Relaxed crystal structures

CuAsO4 (Cmcm), relaxed in r2SCAN:
{"group": "Cmcm", "cell": {"a": 5.371, "b": 7.965, "c": 6.121}, "sites": [["Cu", "4a", 0, 0, 0], ["As", "4c", 0, 0.348, 0.25], ["O", "8f", 0, 0.2403, 0.0164], ["O", "8g", 0.2534, 0.4836, 0.25]]}
